Relaxed surfaces of TeMn2Cl2 (I-4m2)

Miller indices refer to the conventional cell with roughly a = 4.2 Å, c = 16.6 Å. A slab's termination, or an adsorbate's site, needn't be the most stable one. Unless it was free, the lattice is the bulk crystal's, which may come from another functional.

A (001) slab (8 Cl, 8 Mn and 4 Te atoms), relaxed in r2SCAN+rVV10:
20
Lattice="5.9229 0 0 0 5.9213 0 0 0 27.6128" pbc="T T F"
Cl 0 0 7.107
Cl 2.961 2.961 7.107
Mn 4.442 1.48 8.271
Mn 1.481 4.441 8.271
Te 2.961 0 9.97
Te 0 2.961 9.97
Mn 1.481 1.48 11.666
Mn 4.442 4.441 11.666
Cl 0 0 12.811
Cl 2.961 2.961 12.811
Cl 2.961 0 14.802
Cl 0 2.961 14.802
Mn 1.481 1.48 15.946
Mn 4.442 4.441 15.946
Te 0 0 17.643
Te 2.961 2.961 17.643
Mn 4.442 1.48 19.342
Mn 1.481 4.441 19.342
Cl 2.961 0 20.506
Cl 0 2.961 20.506
